Relaxed surfaces of Bi3Ga5O12 (Ia-3d)

Miller indices refer to the conventional cell with roughly a = 12.5 Å. A slab's termination, or an adsorbate's site, needn't be the most stable one. Unless it was free, the lattice is the bulk crystal's, which may come from another functional.

A (100) slab with Bi7GaO12 beyond the crystal's formula (Bi52Ga76O192), relaxed in r2SCAN:
320
Lattice="17.7255 0 0 0 17.7255 0 0 0 27.5659" pbc="T T F"
O 5.15 13.316 7.292
Bi 6.425 14.876 7.408
Bi 15.51 6.556 7.575
Bi 6.63 6.657 7.606
Bi 15.45 15.607 7.576
O 4.983 17.492 7.804
O 16.73 4.711 7.863
O 8.471 5.45 7.921
O 14.408 8.463 7.897
O 13.583 16.608 7.899
O 4.754 7.9 7.956
O 8.014 13.556 7.975
O 17.285 14.336 8.022
O 1.551 8.052 8.508
O 7.875 10.364 8.542
O 2.708 14.369 8.5
O 16.667 1.554 8.607
O 5.463 2.917 8.582
O 11.695 5.5 8.586
O 10.458 16.698 8.623
O 14.422 11.721 8.696
O 11.627 12.533 8.691
O 1.742 0.717 8.757
O 9.574 1.714 8.799
O 12.556 2.7 8.765
O 2.689 3.719 8.757
O 10.635 9.583 8.767
Ga 5.481 1.098 8.914
O 3.707 11.438 8.878
Ga 4.19 13.278 8.88
Ga 9.901 5.575 9.042
Ga 14.616 9.881 9.002
Bi 3.352 16.688 8.993
Bi 7.795 3.162 9.102
Ga 16.582 3.343 9.05
Bi 1.248 5.355 9.074
Ga 3.309 7.774 9.061
Bi 12.079 7.845 9.111
Bi 5.478 10.056 9.097
Ga 7.817 12.112 9.088
Bi 16.509 12.384 9.144
Ga 1.017 14.52 9.141
Ga 12.232 16.554 9.12
Bi 14.339 1.254 9.151
O 14.287 5.958 9.241
Bi 9.889 14.517 9.156
Ga 0.02 0.144 9.309
Ga 4.406 4.325 9.29
Ga 13.094 4.419 9.276
O 5.974 5.473 9.27
O 16.685 7.115 9.314
O 7.272 7.836 9.282
Ga 8.905 8.97 9.288
O 16.515 9.974 9.321
Ga 13.233 13.191 9.312
O 14.899 14.27 9.271
O 5.394 14.996 9.35
O 16.053 16.762 9.276
Ga 8.945 17.705 9.296
Ga 0.071 8.635 9.386
O 8.049 16.009 9.426
O 7.235 0.997 9.535
O 3.297 6.03 9.737
O 9.947 7.314 9.722
O 14.854 3.337 9.763
O 6.13 12.15 9.866
O 12.236 14.849 9.86
O 0.928 16.211 9.879
Bi 11.095 11.16 10.232
O 12.573 0.222 10.336
O 4.226 0.74 10.321
Bi 2.259 2.122 10.336
Bi 11.052 2.191 10.314
O 0.219 3.762 10.292
O 9.598 4.216 10.313
O 13.248 9.58 10.282
O 3.712 9.087 10.351
O 9.138 12.542 10.352
O 0.681 13.127 10.364
Ga 15.437 6.567 10.627
Ga 6.626 6.651 10.62
Bi 2.398 11.166 10.586
Ga 15.49 15.548 10.616
Ga 6.667 15.561 10.572
O 3.644 13.104 10.912
O 9.589 0.188 11.081
O 0.172 0.799 11.074
O 4.28 3.728 11.069
O 12.582 4.3 11.077
O 0.705 8.988 11.089
O 8.995 9.564 11.071
O 13.133 12.585 11.091
O 7.28 3.419 11.419
O 12.31 7.293 11.439
O 16.092 12.325 11.418
O 14.88 1.016 11.464
O 0.997 6.011 11.492
O 6.003 9.861 11.492
O 9.854 14.881 11.527
O 3.398 16.136 11.559
O 15.961 5.29 11.821
O 7.945 6.139 11.788
O 5.308 7.114 11.798
O 15.046 7.957 11.751
O 7.107 14.156 11.76
O 16.796 15.051 11.787
O 14.164 16.005 11.786
O 6.176 16.84 11.808
Bi 5.678 12.323 12.047
Ga 8.891 4.435 12.136
Ga 13.332 8.885 12.106
Ga 4.442 0.003 12.151
Ga 13.258 0.01 12.199
Ga 5.613 3.307 12.244
Ga 0 4.42 12.172
Ga 4.425 8.857 12.163
Ga 8.901 13.262 12.242
Ga 17.722 13.341 12.178
Ga 3.317 14.395 12.212
Bi 1.188 16.69 12.209
Ga 16.566 1.133 12.278
Bi 14.26 3.287 12.324
Bi 3.262 5.405 12.333
Ga 12.155 5.621 12.256
Ga 1.118 7.672 12.302
Bi 10.011 7.939 12.328
Ga 7.681 9.992 12.272
Ga 14.448 12.186 12.284
Bi 12.156 14.329 12.288
Ga 9.982 16.578 12.276
Bi 7.911 1.155 12.37
Bi 16.816 10.038 12.395
O 3.453 10.633 12.508
O 2.685 0.827 12.611
O 11.544 9.645 12.639
O 12.496 1.775 12.677
O 9.648 2.668 12.679
O 1.759 3.644 12.66
O 0.771 11.522 12.677
O 10.643 12.506 12.68
O 7.795 11.745 12.805
O 1.57 14.336 12.817
O 5.468 1.586 12.884
O 16.685 2.879 12.864
O 10.427 5.46 12.869
O 2.85 7.81 12.882
O 14.331 10.443 12.897
O 11.714 16.691 12.857
O 5.23 4.599 13.541
O 13.458 5.239 13.534
O 17.543 8.158 13.546
O 4.615 14.099 13.505
O 8.672 17.022 13.52
O 8.182 8.756 13.553
O 14.064 13.461 13.562
O 16.923 17.57 13.552
Ga 11.1 11.076 13.739
Ga 2.218 2.212 13.765
Ga 11.076 2.212 13.801
Bi 6.647 6.532 13.783
Bi 15.51 6.636 13.783
Ga 2.194 11.076 13.827
Bi 6.647 15.536 13.783
Bi 15.51 15.603 13.783
O 8.064 4.599 14.025
O 17.561 5.239 14.032
O 13.476 8.158 14.02
O 5.112 8.756 14.013
O 16.956 13.461 14.004
O 4.623 17.022 14.046
O 14.097 17.57 14.014
O 8.679 14.099 14.061
O 7.826 1.586 14.681
O 14.334 2.879 14.702
O 2.867 5.46 14.696
O 10.444 7.81 14.684
O 16.689 10.443 14.669
O 11.724 14.336 14.749
O 1.58 16.691 14.709
O 5.499 11.745 14.761
O 0.798 1.775 14.889
O 3.646 2.668 14.887
O 11.535 3.644 14.906
O 1.75 9.645 14.927
O 12.523 11.522 14.888
O 2.651 12.506 14.886
O 10.609 0.827 14.955
O 9.841 10.633 15.058
Bi 5.383 1.155 15.196
Bi 16.759 3.287 15.242
Bi 10.032 5.405 15.232
Bi 3.283 7.939 15.238
Bi 14.203 10.038 15.171
Ga 14.454 1.133 15.288
Ga 7.681 3.307 15.322
Ga 1.139 5.621 15.31
Ga 12.176 7.672 15.264
Ga 5.614 9.992 15.294
Ga 16.571 12.186 15.282
Ga 4.393 13.262 15.324
Bi 1.138 14.329 15.278
Ga 3.313 16.578 15.29
Ga 0.036 0.01 15.367
Ga 8.853 0.003 15.415
Ga 4.403 4.435 15.43
Ga 13.294 4.42 15.394
Ga 8.869 8.857 15.403
Ga 13.298 13.341 15.388
Ga 9.977 14.395 15.354
Bi 12.106 16.69 15.357
Ga 17.688 8.885 15.46
Bi 7.616 12.323 15.519
O 15.059 5.29 15.745
O 5.349 6.139 15.778
O 7.987 7.114 15.768
O 15.973 7.957 15.815
O 6.187 14.156 15.806
O 14.223 15.051 15.779
O 16.856 16.005 15.78
O 7.118 16.84 15.758
O 3.44 14.881 16.039
O 9.896 16.136 16.007
O 16.139 1.016 16.102
O 6.014 3.419 16.147
O 12.297 6.011 16.074
O 0.984 7.293 16.127
O 7.292 9.861 16.074
O 14.927 12.325 16.148
O 3.705 0.188 16.485
O 13.122 0.799 16.492
O 9.014 3.728 16.496
O 0.712 4.3 16.489
O 12.59 8.988 16.476
O 4.299 9.564 16.495
O 0.161 12.585 16.475
O 9.65 13.104 16.654
Ga 15.583 6.567 16.939
Ga 6.668 6.651 16.946
Ga 15.529 15.548 16.95
Bi 10.896 11.166 16.98
Ga 6.627 15.561 16.994
O 0.721 0.222 17.23
O 9.069 0.74 17.245
Bi 11.035 2.122 17.23
O 9.582 9.087 17.215
O 4.156 12.542 17.214
O 12.613 13.127 17.202
Bi 2.242 2.191 17.252
O 13.075 3.762 17.274
O 3.696 4.216 17.253
O 0.046 9.58 17.284
Bi 2.199 11.16 17.334
O 7.164 12.15 17.7
O 1.058 14.849 17.706
O 12.366 16.211 17.687
O 16.166 3.337 17.803
O 9.997 6.03 17.829
O 3.347 7.314 17.844
O 6.059 0.997 18.031
O 5.246 16.009 18.14
Ga 13.223 8.635 18.18
O 14.505 9.974 18.245
O 7.9 14.996 18.216
Ga 13.275 0.144 18.257
Ga 8.888 4.325 18.276
Ga 0.2 4.419 18.289
O 7.32 5.473 18.295
O 16.732 5.958 18.325
O 14.335 7.115 18.252
O 6.022 7.836 18.284
Ga 4.389 8.97 18.278
Ga 0.061 13.191 18.254
O 16.121 14.27 18.295
O 14.966 16.762 18.29
Ga 4.349 17.705 18.27
Bi 16.681 1.254 18.415
Bi 14.51 12.384 18.422
Bi 3.405 14.517 18.409
Ga 12.277 14.52 18.425
Ga 1.062 16.554 18.446
Bi 5.499 3.162 18.464
Ga 14.437 3.343 18.516
Bi 12.046 5.355 18.492
Ga 3.394 5.575 18.523
Bi 1.215 7.845 18.455
Ga 9.985 7.774 18.505
Bi 7.816 10.056 18.469
Ga 5.477 12.112 18.478
Ga 16.404 9.881 18.564
Bi 9.942 16.688 18.573
Ga 7.813 1.098 18.652
O 9.588 11.438 18.688
Ga 9.104 13.278 18.686
O 11.552 0.717 18.809
O 3.72 1.714 18.767
O 0.738 2.7 18.801
O 10.606 3.719 18.808
O 2.659 9.583 18.799
O 16.597 11.721 18.87
O 1.667 12.533 18.875
O 2.836 16.698 18.943
O 14.352 1.554 18.958
O 7.831 2.917 18.984
O 1.599 5.5 18.98
O 5.419 10.364 19.024
O 11.743 8.052 19.058
O 10.586 14.369 19.065
O 13.734 14.336 19.544
O 4.823 5.45 19.645
O 8.541 7.9 19.61
O 5.28 13.556 19.591
O 14.29 4.711 19.703
O 16.612 8.463 19.669
O 17.437 16.608 19.667
O 8.311 17.492 19.762
Bi 15.51 6.556 19.991
Bi 6.664 6.657 19.959
Bi 15.569 15.607 19.99
Bi 6.869 14.876 20.158
O 8.144 13.316 20.273

A (100) slab with Bi10Ga4O22 beyond the crystal's formula (Bi52Ga74O190, net moment 2 μB), relaxed in r2SCAN:
316
Lattice="17.7255 0 0 0 17.7255 0 0 0 26.9938" pbc="T T F"
Bi 6.541 6.688 7.288
Bi 15.572 15.419 7.277
Bi 6.677 15.567 7.323
Bi 15.262 6.487 7.406
O 7.721 4.845 7.583
O 17.42 4.913 7.625
O 13.511 7.628 7.619
O 5.421 8.558 7.639
O 16.809 13.577 7.638
O 14.379 17.224 7.626
O 8.522 14.326 7.67
O 4.807 16.738 7.683
O 14.865 2.544 7.877
O 7.787 1.667 8.25
O 2.883 5.45 8.279
O 10.346 7.887 8.333
O 16.67 10.395 8.322
O 5.475 11.769 8.338
O 11.726 14.345 8.279
O 1.586 16.709 8.337
O 10.618 0.653 8.427
O 0.626 1.789 8.512
O 3.662 2.685 8.515
O 1.72 9.567 8.518
O 9.567 10.659 8.469
O 12.594 11.573 8.467
O 2.699 12.571 8.509
Ga 14.623 0.924 8.716
Ga 7.671 3.437 8.746
Ga 1.087 5.424 8.705
Ga 12.154 7.684 8.827
Ga 5.532 9.966 8.782
Bi 14.378 10.095 8.839
Bi 7.791 12.132 8.837
Ga 16.625 12.187 8.788
Ga 9.955 14.429 8.788
Ga 3.375 16.598 8.808
Bi 12.04 16.729 8.775
Bi 5.42 1.256 8.854
Bi 16.584 3.292 8.858
Bi 9.801 5.743 8.884
Bi 3.147 7.775 8.856
O 16.076 7.821 8.939
Bi 1.223 14.343 8.857
O 14.379 14.776 8.947
Ga 0.142 0.01 9.046
Ga 8.88 0.325 8.951
Ga 4.282 4.409 9.024
O 5.395 6.059 8.995
O 7.841 7.264 8.995
Ga 17.711 8.93 8.978
Ga 8.927 8.975 9.02
Ga 4.414 13.195 9.03
Ga 13.147 13.293 8.977
O 6.046 14.36 8.999
O 16.758 16.07 8.968
O 7.357 16.774 8.967
O 15.09 5.32 9.121
O 0.997 7.21 9.223
O 7.28 9.964 9.448
O 5.944 3.399 9.468
O 11.939 5.988 9.536
O 14.885 12.144 9.478
O 3.375 14.861 9.488
O 9.998 16.12 9.581
O 16.208 0.92 9.675
O 13.166 0.752 9.952
O 8.997 3.841 9.985
O 12.555 9.067 10.017
Bi 2.213 11.056 10.031
Bi 11.079 11.101 10.003
O 9.602 13.077 10.049
O 3.718 0.228 10.068
Bi 2.146 2.243 10.068
O 0.768 4.21 10.109
O 4.192 9.634 10.052
O 0.231 12.556 10.061
Bi 11.368 2.255 10.301
Ga 15.576 6.616 10.344
Ga 6.582 6.663 10.34
Ga 15.541 15.457 10.301
Ga 6.689 15.584 10.312
O 0.79 0.154 10.811
O 9.015 0.765 10.764
O 13.077 3.582 10.795
O 3.689 4.301 10.809
O 9.572 9.063 10.79
O 0.118 9.494 10.771
O 4.286 12.605 10.81
O 12.61 13.179 10.775
O 9.696 6.114 11.119
O 14.885 9.811 11.15
O 5.994 1.052 11.195
O 3.407 7.291 11.168
O 7.274 12.356 11.184
O 1.002 14.88 11.21
O 12.3 16.188 11.165
O 16.171 3.402 11.28
O 14.133 7.06 11.431
O 7.042 5.336 11.52
O 6.141 8.007 11.491
O 15.999 14.148 11.503
O 8.054 15.116 11.471
O 5.383 16.048 11.5
O 15.043 16.762 11.487
O 16.869 6.178 11.56
Bi 12.283 5.484 11.679
Ga 8.824 4.427 11.834
Bi 9.908 16.614 11.843
Ga 13.355 17.718 11.842
Ga 4.393 0.015 11.917
Ga 4.416 8.909 11.871
Ga 13.28 8.873 11.853
Ga 0.001 13.264 11.892
Ga 8.895 13.297 11.883
Bi 16.725 1.134 11.992
Ga 7.692 1.155 11.962
Bi 5.398 3.311 12.048
Ga 14.441 3.268 11.961
Ga 0.073 4.446 11.965
Ga 3.278 5.618 12.012
Ga 9.976 7.726 11.98
Ga 16.557 9.966 11.976
Ga 5.606 12.206 12.003
Bi 14.27 12.153 12.029
Ga 12.213 14.513 11.964
Ga 1.164 16.564 12.019
O 11.607 1.023 12.119
Bi 7.901 10.04 12.067
Bi 3.279 14.274 12.056
O 10.577 3.565 12.178
Bi 1.121 7.868 12.151
O 12.497 10.655 12.324
O 3.633 1.777 12.445
O 0.815 2.692 12.444
O 2.643 9.66 12.407
O 9.663 11.527 12.355
O 1.775 12.527 12.417
O 14.398 1.515 12.522
O 11.722 7.848 12.537
O 10.458 14.365 12.527
O 7.791 2.889 12.566
O 1.572 5.499 12.637
O 5.46 10.465 12.592
O 16.7 11.698 12.583
O 2.891 16.695 12.614
O 14.104 4.636 13.184
O 13.489 14.039 13.23
O 8.043 17.553 13.221
O 4.573 5.214 13.296
O 8.694 8.145 13.255
O 17.004 8.719 13.288
O 5.156 13.473 13.282
O 17.612 16.942 13.308
Ga 11.06 2.279 13.447
Ga 2.234 2.279 13.547
Bi 15.51 6.48 13.497
Bi 6.647 6.656 13.497
Ga 2.203 11.086 13.519
Ga 11.091 11.086 13.475
Bi 15.51 15.498 13.497
Bi 6.647 15.665 13.497
O 8.721 5.214 13.697
O 4.6 8.145 13.739
O 14.016 8.719 13.706
O 8.138 13.473 13.712
O 13.407 16.942 13.685
O 16.915 4.636 13.81
O 17.53 14.039 13.764
O 5.251 17.553 13.773
O 5.503 2.889 14.428
O 11.722 5.499 14.357
O 7.834 10.465 14.402
O 14.32 11.698 14.41
O 10.403 16.695 14.38
O 16.621 1.515 14.472
O 9.661 1.777 14.548
O 12.479 2.692 14.55
O 1.572 7.848 14.456
O 2.837 14.365 14.467
O 10.651 9.66 14.587
O 3.631 11.527 14.639
O 11.519 12.527 14.576
O 0.798 10.655 14.67
O 2.718 3.565 14.815
Bi 12.173 7.868 14.843
O 1.687 1.023 14.875
Bi 7.896 3.311 14.945
Bi 5.394 10.04 14.927
Bi 10.015 14.274 14.937
Bi 14.294 1.134 15.002
Ga 5.602 1.155 15.031
Ga 16.578 3.268 15.033
Ga 13.221 4.446 15.029
Ga 10.016 5.618 14.982
Ga 3.318 7.726 15.014
Ga 14.462 9.966 15.018
Ga 7.688 12.206 14.991
Bi 16.749 12.153 14.965
Ga 1.081 14.513 15.03
Ga 12.13 16.564 14.975
Ga 8.901 0.015 15.077
Ga 0.014 8.873 15.141
Ga 8.878 8.909 15.123
Ga 4.399 13.297 15.111
Ga 13.293 13.264 15.102
Ga 4.47 4.427 15.16
Bi 3.386 16.614 15.151
Ga 17.665 17.718 15.152
Bi 1.011 5.484 15.315
O 14.15 6.178 15.433
O 6.252 5.336 15.474
O 7.153 8.007 15.502
O 15.02 14.148 15.491
O 5.24 15.116 15.523
O 7.911 16.048 15.494
O 15.976 16.762 15.507
O 16.887 7.06 15.563
O 14.849 3.402 15.714
O 7.3 1.052 15.799
O 9.887 7.291 15.826
O 16.134 9.811 15.844
O 6.021 12.356 15.81
O 12.292 14.88 15.784
O 0.994 16.188 15.829
O 3.598 6.114 15.875
O 12.504 0.154 16.183
O 4.279 0.765 16.23
O 0.217 3.582 16.199
O 9.606 4.301 16.185
O 3.723 9.063 16.204
O 13.176 9.494 16.223
O 9.008 12.605 16.184
O 0.684 13.179 16.219
Ga 15.444 6.616 16.65
Bi 1.926 2.255 16.693
Ga 6.712 6.663 16.654
Ga 15.478 15.457 16.693
Ga 6.605 15.584 16.682
O 9.576 0.228 16.926
Bi 11.148 2.243 16.926
O 12.526 4.21 16.885
O 9.102 9.634 16.942
O 13.063 12.556 16.932
O 3.692 13.077 16.944
O 0.128 0.752 17.042
O 4.297 3.841 17.009
O 0.739 9.067 16.977
Bi 2.215 11.101 16.99
Bi 11.081 11.056 16.963
O 14.812 0.92 17.319
O 3.296 16.12 17.412
O 7.35 3.399 17.526
O 1.355 5.988 17.458
O 6.014 9.964 17.546
O 16.135 12.144 17.516
O 9.92 14.861 17.506
O 12.297 7.21 17.771
Ga 13.152 0.01 17.947
O 15.93 5.32 17.873
Ga 4.414 0.325 18.043
Ga 9.012 4.409 17.97
O 7.899 6.059 17.999
O 5.453 7.264 17.998
Ga 13.308 8.93 18.016
Ga 4.367 8.975 17.974
Ga 8.88 13.195 17.964
Ga 0.147 13.293 18.017
O 7.248 14.36 17.995
O 16.64 14.776 18.047
O 14.261 16.07 18.026
O 5.937 16.774 18.026
Bi 7.874 1.256 18.14
Bi 14.435 3.292 18.136
Bi 3.493 5.743 18.11
Bi 10.148 7.775 18.137
O 14.944 7.821 18.055
Bi 12.071 14.343 18.136
Ga 5.623 3.437 18.248
Ga 1.14 7.684 18.166
Ga 7.762 9.966 18.212
Bi 16.642 10.095 18.155
Bi 5.503 12.132 18.157
Ga 14.394 12.187 18.206
Ga 3.34 14.429 18.206
Ga 9.919 16.598 18.186
Bi 1.254 16.729 18.219
Ga 16.397 0.924 18.278
Ga 12.207 5.424 18.289
O 12.668 1.789 18.481
O 9.633 2.685 18.479
O 11.575 9.567 18.476
O 3.727 10.659 18.525
O 0.7 11.573 18.526
O 10.595 12.571 18.485
O 2.677 0.653 18.567
O 5.508 1.667 18.744
O 10.411 5.45 18.715
O 2.948 7.887 18.661
O 14.35 10.395 18.672
O 7.819 11.769 18.656
O 1.568 14.345 18.714
O 11.708 16.709 18.657
O 16.155 2.544 19.117
O 4.772 14.326 19.324
O 8.487 16.738 19.311
O 5.573 4.845 19.411
O 13.6 4.913 19.369
O 17.509 7.628 19.375
O 7.873 8.558 19.355
O 14.211 13.577 19.356
O 16.64 17.224 19.368
Bi 15.757 6.487 19.587
Bi 6.754 6.688 19.706
Bi 15.447 15.419 19.716
Bi 6.617 15.567 19.671

A (100) slab with Bi9Ga3O16 beyond the crystal's formula (Bi54Ga78O196), relaxed in r2SCAN:
328
Lattice="17.7255 0 0 0 17.7255 0 0 0 30.1273" pbc="T T F"
O 11.131 12.197 7.299
Bi 11.889 14.088 7.563
O 13.718 13.646 8.451
Bi 14.612 6.08 8.739
Bi 15.401 15.251 8.849
Bi 6.655 6.679 8.883
Ga 10.97 11.372 8.865
Bi 6.548 15.595 8.855
O 17.684 4.822 8.992
O 8.415 14.37 9.143
O 7.893 4.803 9.192
O 5.489 8.537 9.194
O 16.737 13.582 9.198
O 4.7 16.698 9.208
O 13.547 7.831 9.344
O 14.1 17.29 9.263
O 9.513 10.69 9.635
O 11.36 14.093 9.581
O 14.321 2.689 9.677
O 10.417 8.038 9.732
O 7.85 1.571 9.853
O 2.985 5.495 9.859
O 16.741 10.409 9.874
O 12.412 11.476 9.935
O 5.483 11.741 9.944
O 1.549 16.643 9.931
O 11.399 3.754 10.023
O 2.695 12.587 10.032
O 10.656 0.725 10.067
O 0.722 1.672 10.054
O 3.717 2.689 10.069
Ga 13.251 4.153 10.113
O 1.766 9.569 10.08
Ga 1.162 5.453 10.17
Ga 14.513 1.006 10.326
Ga 7.742 3.36 10.291
Bi 16.773 3.363 10.253
Ga 16.594 12.189 10.349
Ga 13.333 13.154 10.334
Bi 5.453 1.25 10.418
Bi 10.025 5.497 10.371
Bi 3.211 7.786 10.424
Bi 14.667 9.731 10.427
Ga 5.606 9.922 10.354
Bi 7.667 12.216 10.427
Bi 1.144 14.403 10.445
Ga 9.72 14.54 10.402
Ga 3.332 16.587 10.4
Bi 12.148 16.822 10.409
O 7.868 7.334 10.544
Ga 12.084 7.849 10.461
Ga 9.003 8.975 10.501
O 5.981 14.325 10.54
O 7.225 16.748 10.541
Ga 8.893 0.166 10.579
Ga 4.349 4.405 10.582
O 5.5 6.033 10.566
Ga 0.065 8.921 10.593
Ga 4.366 13.19 10.6
O 16.762 16.019 10.584
Ga 0.082 17.699 10.614
O 15.308 5.345 10.684
O 14.289 14.863 10.67
O 1.039 7.208 10.809
O 16.086 8.078 10.789
O 6.015 3.36 10.994
O 7.402 10.011 10.967
O 14.841 12.134 11.009
O 3.324 14.863 11.124
O 9.851 16.217 11.088
O 16.15 0.898 11.161
O 12.045 6.163 11.181
O 3.705 0.232 11.625
O 13.096 0.668 11.595
Bi 2.161 2.2 11.585
Bi 11.068 2.308 11.649
O 9.081 3.756 11.57
O 0.739 4.224 11.587
O 4.275 9.626 11.627
Bi 2.205 11.091 11.568
O 0.19 12.538 11.637
O 9.512 13.149 11.62
O 12.567 9.159 11.695
Ga 6.684 6.682 11.899
Ga 15.638 6.665 11.889
Ga 15.54 15.512 11.903
Ga 6.6 15.558 11.888
Bi 11.213 11.101 12.033
O 13.187 3.782 12.105
O 12.528 13.12 12.136
O 9.629 9.079 12.298
O 0.75 0.168 12.377
O 9.035 0.798 12.35
O 3.742 4.299 12.357
O 0.223 9.598 12.37
O 4.283 12.618 12.387
O 6.014 1.015 12.741
O 9.797 6.054 12.739
O 3.454 7.294 12.73
O 14.928 9.855 12.781
O 7.245 12.309 12.752
O 0.96 14.888 12.806
O 12.262 16.145 12.767
O 16.199 3.407 12.866
O 14.175 7.078 13.01
O 15.974 14.1 13.05
O 7.123 5.354 13.079
O 6.199 8.031 13.058
O 7.914 15.061 13.053
O 5.284 16.016 13.076
O 15.044 16.794 13.111
O 16.9 6.183 13.153
Bi 12.255 5.523 13.333
Ga 14.43 3.336 13.404
Ga 8.873 4.442 13.448
Ga 4.441 8.9 13.44
Bi 14.48 12.297 13.445
Ga 8.848 13.359 13.438
Ga 12.164 14.414 13.44
Ga 4.394 0.026 13.469
Ga 13.311 0.021 13.475
Ga 7.696 1.155 13.541
Bi 16.686 1.238 13.501
Ga 0.083 4.442 13.475
Ga 3.301 5.613 13.541
Ga 9.978 7.715 13.517
Ga 13.342 8.846 13.451
Ga 0.021 13.268 13.51
Bi 5.379 3.287 13.631
Bi 7.853 9.996 13.591
Ga 16.613 9.993 13.557
Ga 5.589 12.199 13.584
Bi 3.285 14.321 13.6
Ga 1.095 16.584 13.594
Bi 10.055 16.771 13.574
Bi 1.136 7.849 13.69
O 10.611 3.599 13.844
O 11.539 0.798 13.94
O 2.69 9.648 13.947
O 12.378 10.68 13.873
O 9.701 11.544 13.9
O 1.781 12.515 13.917
O 14.325 1.603 14.035
O 3.65 1.788 13.978
O 0.825 2.7 13.955
O 7.817 2.892 14.142
O 11.721 7.835 14.121
O 10.441 14.338 14.088
O 1.59 5.505 14.151
O 5.481 10.456 14.191
O 16.662 11.736 14.164
O 2.845 16.705 14.169
O 14.075 4.628 14.712
O 13.446 13.999 14.718
O 4.606 5.21 14.815
O 8.69 8.138 14.789
O 17.051 8.744 14.846
O 8.075 17.582 14.816
O 5.177 13.479 14.851
O 17.517 16.915 14.856
Ga 11.079 2.25 15.037
Ga 2.249 11.097 14.985
Ga 2.215 2.25 15.091
Bi 15.51 6.418 15.064
Bi 6.647 6.618 15.064
Ga 11.045 11.097 15.143
Bi 6.647 15.611 15.064
Bi 15.51 15.619 15.064
O 8.688 5.21 15.312
O 4.604 8.138 15.338
O 13.969 8.744 15.282
O 8.117 13.479 15.277
O 13.502 16.915 15.271
O 5.219 17.582 15.312
O 16.945 4.628 15.416
O 17.573 13.999 15.41
O 7.813 10.456 15.936
O 5.477 2.892 15.985
O 11.704 5.505 15.977
O 1.573 7.835 16.006
O 14.358 11.736 15.964
O 2.853 14.338 16.039
O 10.449 16.705 15.958
O 16.694 1.603 16.092
O 9.644 1.788 16.149
O 1.755 0.798 16.187
O 12.469 2.7 16.173
O 10.604 9.648 16.18
O 3.593 11.544 16.228
O 11.513 12.515 16.211
O 2.683 3.599 16.283
O 0.916 10.68 16.254
Bi 12.159 7.849 16.437
Bi 7.915 3.287 16.496
Bi 5.441 9.996 16.536
Ga 7.705 12.199 16.543
Bi 10.009 14.321 16.527
Ga 12.199 16.584 16.533
Ga 5.599 1.155 16.587
Bi 14.333 1.238 16.626
Ga 9.993 5.613 16.587
Ga 3.316 7.715 16.61
Ga 14.407 9.993 16.57
Ga 13.273 13.268 16.617
Bi 3.239 16.771 16.553
Ga 8.9 0.026 16.658
Ga 17.709 0.021 16.653
Ga 16.589 3.336 16.723
Ga 4.421 4.442 16.679
Ga 13.211 4.442 16.652
Ga 17.678 8.846 16.676
Ga 8.853 8.9 16.687
Bi 16.54 12.297 16.683
Ga 4.447 13.359 16.689
Ga 1.13 14.414 16.687
Bi 1.039 5.523 16.794
O 6.172 5.354 17.049
O 14.12 6.183 16.975
O 15.975 16.794 17.016
O 16.844 7.078 17.117
O 7.095 8.031 17.069
O 15.045 14.1 17.077
O 5.38 15.061 17.074
O 8.01 16.016 17.052
O 14.82 3.407 17.261
O 16.092 9.855 17.346
O 12.334 14.888 17.321
O 7.28 1.015 17.387
O 3.497 6.054 17.389
O 9.841 7.294 17.397
O 6.049 12.309 17.376
O 1.033 16.145 17.36
O 12.544 0.168 17.75
O 9.011 12.618 17.741
O 4.259 0.798 17.777
O 9.552 4.299 17.771
O 3.665 9.079 17.83
O 13.071 9.598 17.757
O 0.107 3.782 18.022
O 0.766 13.12 17.991
Bi 2.081 11.101 18.094
Ga 6.611 6.682 18.228
Ga 15.382 6.665 18.238
Ga 15.479 15.512 18.224
Ga 6.694 15.558 18.24
O 0.727 9.159 18.433
O 9.589 0.232 18.503
O 0.198 0.668 18.532
Bi 11.133 2.2 18.543
Bi 2.227 2.308 18.478
O 12.555 4.224 18.541
O 9.019 9.626 18.5
O 13.104 12.538 18.491
O 3.782 13.149 18.508
O 4.213 3.756 18.557
Bi 11.089 11.091 18.559
O 1.25 6.163 18.947
O 14.87 0.898 18.966
O 9.971 14.863 19.004
O 3.443 16.217 19.039
O 7.279 3.36 19.133
O 16.178 12.134 19.119
O 5.892 10.011 19.16
O 12.255 7.208 19.318
O 14.934 8.078 19.339
O 15.711 5.345 19.443
Ga 4.401 0.166 19.548
Ga 8.945 4.405 19.545
Ga 13.229 8.921 19.534
Ga 8.928 13.19 19.528
O 16.731 14.863 19.457
O 14.258 16.019 19.543
Ga 13.212 17.699 19.513
O 7.795 6.033 19.562
O 5.426 7.334 19.583
Ga 4.291 8.975 19.626
O 7.313 14.325 19.587
O 6.069 16.748 19.586
Bi 7.841 1.25 19.709
Ga 1.21 7.849 19.666
Bi 10.083 7.786 19.704
Bi 16.352 9.731 19.7
Bi 5.627 12.216 19.701
Bi 12.15 14.403 19.682
Ga 3.574 14.54 19.726
Ga 9.962 16.587 19.728
Bi 1.147 16.822 19.718
Ga 16.507 1.006 19.801
Ga 5.552 3.36 19.836
Bi 3.27 5.497 19.756
Ga 7.688 9.922 19.774
Ga 14.425 12.189 19.778
Ga 17.687 13.154 19.793
Bi 14.247 3.363 19.874
Ga 0.043 4.153 20.014
Ga 12.133 5.453 19.958
O 11.529 9.569 20.047
O 2.639 0.725 20.06
O 12.572 1.672 20.073
O 9.577 2.689 20.058
O 1.896 3.754 20.104
O 10.599 12.587 20.096
O 0.882 11.476 20.192
O 7.811 11.741 20.183
O 11.745 16.643 20.197
O 5.444 1.571 20.274
O 10.31 5.495 20.268
O 14.279 10.409 20.253
O 16.698 2.689 20.45
O 2.877 8.038 20.395
O 3.781 10.69 20.492
O 1.934 14.093 20.547
O 17.472 7.831 20.783
O 5.401 4.803 20.935
O 7.805 8.537 20.933
O 14.282 13.582 20.929
O 8.594 16.698 20.919
O 16.92 17.29 20.864
O 4.879 14.37 20.985
O 13.335 4.822 21.135
Bi 6.639 6.679 21.244
Ga 2.324 11.372 21.262
Bi 15.618 15.251 21.279
Bi 6.746 15.595 21.272
Bi 16.408 6.08 21.388
O 17.302 13.646 21.676
Bi 1.406 14.088 22.564
O 2.163 12.197 22.828
